Relaxed structures: F-43m BeSe(111)A on Fd-3m Ge(111)

4 cells of BeSe(111)A on 3 of Ge(111), with [1-10] along [1-21]; the film is strained by −5.0% and −5.0% in the plane and +1.9% along its normal. The learned potential PET-MAD placed the film on the substrate, for up to three pairs of terminations. DFT then relaxed up to 6 Å on each side of the interface, with the rest of the substrate held and the rest of the film rigid, and the same atoms of each slab alone.

The interface (32 Be, 42 Ge, 3 H and 32 Se atoms), relaxed in r2SCAN+rVV10:
109
Lattice="0 6.9296 0 -6.0012 -3.4648 0 0 0 60.48" pbc="T T F"
H -5.991 1.156 6.585
H -1.99 1.156 6.585
H -3.99 4.621 6.585
Ge -5.992 1.157 8.127
Ge -1.992 1.157 8.127
Ge -3.992 4.622 8.127
Ge -5.993 -1.153 8.906
Ge -3.993 2.312 8.906
Ge -1.992 5.776 8.906
Ge -5.994 -1.154 11.351
Ge -3.993 2.311 11.351
Ge -1.993 5.775 11.351
Ge -3.994 0.001 12.173
Ge -5.994 3.465 12.173
Ge -1.993 3.465 12.173
Ge -4.001 0 14.622
Ge 0 0 14.622
Ge -2 3.465 14.622
Ge -4.001 -2.31 15.439
Ge -2 1.155 15.439
Ge 0 4.62 15.439
Ge -4.001 -2.31 17.889
Ge -2 1.155 17.889
Ge 0 4.62 17.889
Ge -2 -1.155 18.705
Ge -4.001 2.31 18.705
Ge 0 2.31 18.705
Ge -2 -1.155 21.155
Ge -4.001 2.31 21.155
Ge 0 2.31 21.155
Ge -4.001 0 21.972
Ge 0 0 21.972
Ge -2 3.465 21.972
Ge -4.019 -0.004 24.412
Ge -5.999 3.448 24.433
Ge -1.993 3.493 24.418
Ge -2.015 1.172 25.173
Ge -4.005 -2.304 25.261
Ge -5.989 1.142 25.321
Ge -2.062 1.225 27.583
Ge -4.089 4.563 27.712
Ge -5.944 1.081 27.804
Ge -2.023 -1.126 28.311
Ge -0.088 2.213 28.659
Ge -3.978 2.319 28.714
Se -1.722 -0.669 30.685
Be -0.681 1.33 30.771
Be -3.777 2.589 31.027
Be -3.746 -0.665 31.327
Se -4.758 -2.512 31.776
Se -4.939 0.957 31.834
Se -1.793 2.802 31.796
Be -1.751 2.651 33.932
Be -4.814 -2.503 33.976
Be -4.798 0.888 33.969
Be -1.784 -0.816 34.461
Se -2.801 0.957 34.84
Se -5.742 2.656 34.839
Se -2.811 4.345 34.837
Se -5.797 -0.808 34.857
Be -5.79 -0.811 37.069
Be -2.789 0.921 37.069
Be -5.79 2.654 37.069
Be -2.789 4.386 37.069
Se -3.789 -0.81 37.875
Se -0.788 0.923 37.875
Se -3.789 2.655 37.875
Se -0.788 4.387 37.875
Be -3.79 -0.811 40.103
Be -0.789 0.921 40.103
Be -3.79 2.654 40.103
Be -0.789 4.386 40.103
Se -4.789 -2.542 40.91
Se -1.789 -0.81 40.91
Se -4.789 0.923 40.91
Se -1.789 2.655 40.91
Be -4.79 -2.543 43.138
Be -1.789 -0.811 43.138
Be -4.79 0.921 43.138
Be -1.789 2.654 43.138
Se -5.789 -0.81 43.944
Se -2.789 0.923 43.944
Se -5.789 2.655 43.944
Se -2.789 4.387 43.944
Be -5.79 -0.811 46.173
Be -2.789 0.921 46.173
Be -5.79 2.654 46.173
Be -2.789 4.386 46.173
Se -3.789 -0.81 46.979
Se -0.788 0.923 46.979
Se -3.789 2.655 46.979
Se -0.788 4.387 46.979
Be -3.846 -0.811 49.189
Be -0.76 0.97 49.189
Be -3.79 2.656 49.241
Be -0.76 4.338 49.188
Se -1.788 -0.811 49.802
Se -4.792 -2.537 50.07
Se -4.79 0.919 50.068
Se -1.784 2.654 50.067
Be -1.79 -0.815 51.881
Be -4.857 -2.428 52.343
Be -4.857 0.805 52.342
Be -1.65 2.653 52.34
Se -2.766 0.884 53.071
Se -5.833 2.653 53.075
Se -2.765 4.42 53.074
Se -5.786 -0.81 53.341
Be -1.79 -0.811 53.919

The strained slab of F-43m BeSe(111)A alone (32 Be and 32 Se atoms), relaxed in r2SCAN+rVV10:
64
Lattice="0 6.9296 0 -6.0012 -3.4648 0 0 0 35.84" pbc="T T F"
Be -3.746 -0.72 6.808
Be -0.924 0.911 6.812
Be -3.746 2.537 6.808
Se -4.804 -2.557 6.937
Se -1.721 -0.964 6.888
Se -4.971 0.908 6.887
Se -1.722 2.786 6.889
Be -1.8 -0.826 9.116
Be -4.805 0.909 9.115
Be -1.8 2.643 9.116
Be -4.801 -2.555 9.219
Se -5.807 -0.814 9.973
Se -2.801 0.909 9.957
Se -5.806 2.633 9.972
Se -2.79 4.374 9.973
Be -5.798 -0.823 12.182
Be -2.797 0.91 12.182
Be -5.798 2.642 12.182
Be -2.797 4.374 12.182
Se -3.796 -0.822 12.988
Se -0.796 0.911 12.988
Se -3.796 2.643 12.988
Se -0.796 4.376 12.988
Be -3.797 -0.823 15.216
Be -0.797 0.91 15.216
Be -3.797 2.642 15.216
Be -0.797 4.374 15.216
Se -4.797 -2.554 16.023
Se -1.796 -0.822 16.023
Se -4.797 0.911 16.023
Se -1.796 2.643 16.023
Be -4.797 -2.555 18.251
Be -1.797 -0.823 18.251
Be -4.797 0.91 18.251
Be -1.797 2.642 18.251
Se -5.797 -0.822 19.057
Se -2.796 0.911 19.057
Se -5.797 2.643 19.057
Se -2.796 4.376 19.057
Be -5.798 -0.823 21.285
Be -2.797 0.91 21.285
Be -5.798 2.642 21.285
Be -2.797 4.374 21.285
Se -3.796 -0.822 22.092
Se -0.796 0.911 22.092
Se -3.796 2.643 22.092
Se -0.796 4.376 22.092
Be -3.854 -0.823 24.302
Be -0.767 0.958 24.302
Be -0.768 4.326 24.301
Be -3.798 2.644 24.354
Se -1.796 -0.823 24.916
Se -4.799 -2.549 25.183
Se -4.798 0.907 25.181
Se -1.791 2.642 25.18
Be -1.797 -0.826 26.994
Be -4.865 -2.44 27.456
Be -4.864 0.793 27.455
Be -1.657 2.641 27.453
Se -2.773 0.872 28.184
Se -5.841 2.641 28.188
Se -2.773 4.409 28.187
Se -5.794 -0.822 28.454
Be -1.798 -0.823 29.032

The interface (32 Be, 42 Ge, 3 H and 32 Se atoms), relaxed in r2SCAN+rVV10:
109
Lattice="0 6.9296 0 -6.0012 -3.4648 0 0 0 60.48" pbc="T T F"
H -5.991 1.156 6.573
H -1.99 1.156 6.573
H -3.99 4.621 6.573
Ge -5.992 1.157 8.115
Ge -1.992 1.157 8.115
Ge -3.992 4.622 8.115
Ge -5.993 -1.153 8.894
Ge -3.993 2.312 8.894
Ge -1.992 5.776 8.894
Ge -5.994 -1.154 11.339
Ge -3.993 2.311 11.339
Ge -1.993 5.775 11.339
Ge -3.994 0.001 12.161
Ge -5.994 3.465 12.161
Ge -1.993 3.465 12.161
Ge -4.001 0 14.61
Ge 0 0 14.61
Ge -2 3.465 14.61
Ge -4.001 -2.31 15.427
Ge -2 1.155 15.427
Ge 0 4.62 15.427
Ge -4.001 -2.31 17.877
Ge -2 1.155 17.877
Ge 0 4.62 17.877
Ge -2 -1.155 18.693
Ge -4.001 2.31 18.693
Ge 0 2.31 18.693
Ge -2 -1.155 21.143
Ge -4.001 2.31 21.143
Ge 0 2.31 21.143
Ge -4.001 0 21.96
Ge 0 0 21.96
Ge -2 3.465 21.96
Ge -3.993 0.011 24.412
Ge -5.985 3.429 24.412
Ge -2.03 3.443 24.409
Ge -4.015 -2.279 25.241
Ge -1.96 1.128 25.242
Ge -0.04 4.572 25.241
Ge -4.026 -2.203 27.703
Ge -1.87 1.081 27.705
Ge -0.105 4.5 27.703
Ge -4.009 2.283 27.987
Ge -2.008 5.752 28.735
Ge -0.01 2.283 28.889
Se -4.017 2.272 30.368
Be -0.016 2.27 31.385
Be -3.123 0.717 31.862
Be -5.809 2.268 31.862
Be -3.124 3.816 31.865
Se -4.047 -1.198 32.365
Se -1.003 0.561 32.363
Se -1.004 3.975 32.366
Se -4.02 2.265 33.13
Be -4.03 -1.2 34.697
Be -1.012 0.543 34.696
Be -1.012 3.987 34.697
Be -4.019 2.264 35.197
Se -2.018 5.73 35.517
Se -5.051 -2.876 35.667
Se -5.052 0.475 35.668
Se -1.953 2.264 35.667
Be -5.019 0.532 37.859
Be -2.018 2.265 37.859
Be -5.019 3.997 37.859
Be -2.018 5.729 37.859
Se -3.017 0.533 38.665
Se -0.017 2.266 38.665
Se -3.017 3.998 38.665
Se -0.017 5.731 38.665
Be -3.018 0.532 40.894
Be -0.018 2.265 40.894
Be -3.018 3.997 40.894
Be -0.018 5.729 40.894
Se -4.018 -1.199 41.7
Se -1.017 0.533 41.7
Se -4.018 2.266 41.7
Se -1.017 3.998 41.7
Be -4.018 -1.2 43.928
Be -1.018 0.532 43.928
Be -4.018 2.265 43.928
Be -1.018 3.997 43.928
Se -5.018 0.533 44.734
Se -2.017 2.266 44.734
Se -5.018 3.998 44.734
Se -2.017 5.731 44.734
Be -5.019 0.532 46.963
Be -2.018 2.265 46.963
Be -5.019 3.997 46.963
Be -2.018 5.729 46.963
Se -3.017 0.533 47.769
Se -0.017 2.266 47.769
Se -3.017 3.998 47.769
Se -0.017 5.731 47.769
Be -5.997 -1.2 49.984
Be -3.029 0.514 49.985
Be -3.031 4.016 49.985
Be -0.018 5.728 49.988
Se -4.018 -1.199 50.786
Se -1.026 0.549 50.798
Se -3.999 2.265 50.8
Se -1.028 3.981 50.799
Be -0.821 0.186 52.948
Be -4.416 2.261 52.95
Be -0.82 4.337 52.949
Be -4.018 -1.202 53.007
Se -5.003 0.501 53.945
Se -5.002 4.025 53.943
Se -2.05 5.726 53.945

The strained slab of F-43m BeSe(111)A alone (32 Be and 32 Se atoms), relaxed in r2SCAN+rVV10:
64
Lattice="0 6.9296 0 -6.0012 -3.4648 0 0 0 38.4" pbc="T T F"
Se -4.024 2.244 7.262
Be -3.213 0.839 8.867
Be -5.647 2.244 8.868
Be -3.213 3.65 8.868
Be -0.023 2.244 9.326
Se -3.959 -1.22 9.519
Se -1.055 0.456 9.518
Se -1.055 4.033 9.519
Se -4.023 2.244 10.276
Be -4.004 -1.22 11.866
Be -1.029 0.497 11.866
Be -1.029 3.992 11.866
Be -4.021 2.244 12.334
Se -2.021 5.709 12.72
Se -5.054 -2.896 12.815
Se -5.054 0.455 12.815
Se -1.955 2.244 12.814
Be -5.018 0.513 15.012
Be -2.018 2.245 15.012
Be -5.018 3.978 15.012
Be -2.018 5.71 15.012
Se -3.017 0.514 15.819
Se -0.016 2.246 15.819
Se -3.017 3.979 15.819
Se -0.016 5.711 15.819
Be -3.018 0.513 18.047
Be -0.017 2.245 18.047
Be -3.018 3.977 18.047
Be -0.017 5.71 18.047
Se -4.017 -1.218 18.853
Se -1.017 0.514 18.853
Se -4.017 2.246 18.853
Se -1.017 3.979 18.853
Be -4.018 -1.22 21.082
Be -1.017 0.513 21.082
Be -4.018 2.245 21.082
Be -1.017 3.978 21.082
Se -5.017 0.514 21.888
Se -2.017 2.246 21.888
Se -5.017 3.979 21.888
Se -2.017 5.711 21.888
Be -5.018 0.513 24.116
Be -2.018 2.245 24.116
Be -5.018 3.978 24.116
Be -2.018 5.71 24.116
Se -3.017 0.514 24.922
Se -0.016 2.246 24.922
Se -3.017 3.979 24.922
Se -0.016 5.711 24.922
Be -5.996 -1.219 27.137
Be -3.029 0.495 27.138
Be -3.03 3.996 27.138
Be -0.017 5.709 27.141
Se -4.018 -1.218 27.939
Se -1.026 0.529 27.951
Se -3.999 2.246 27.953
Se -1.027 3.961 27.952
Be -0.82 0.166 30.102
Be -4.415 2.241 30.103
Be -0.819 4.317 30.102
Be -4.018 -1.221 30.16
Se -5.002 0.482 31.098
Se -5.002 4.005 31.096
Se -2.05 5.707 31.098
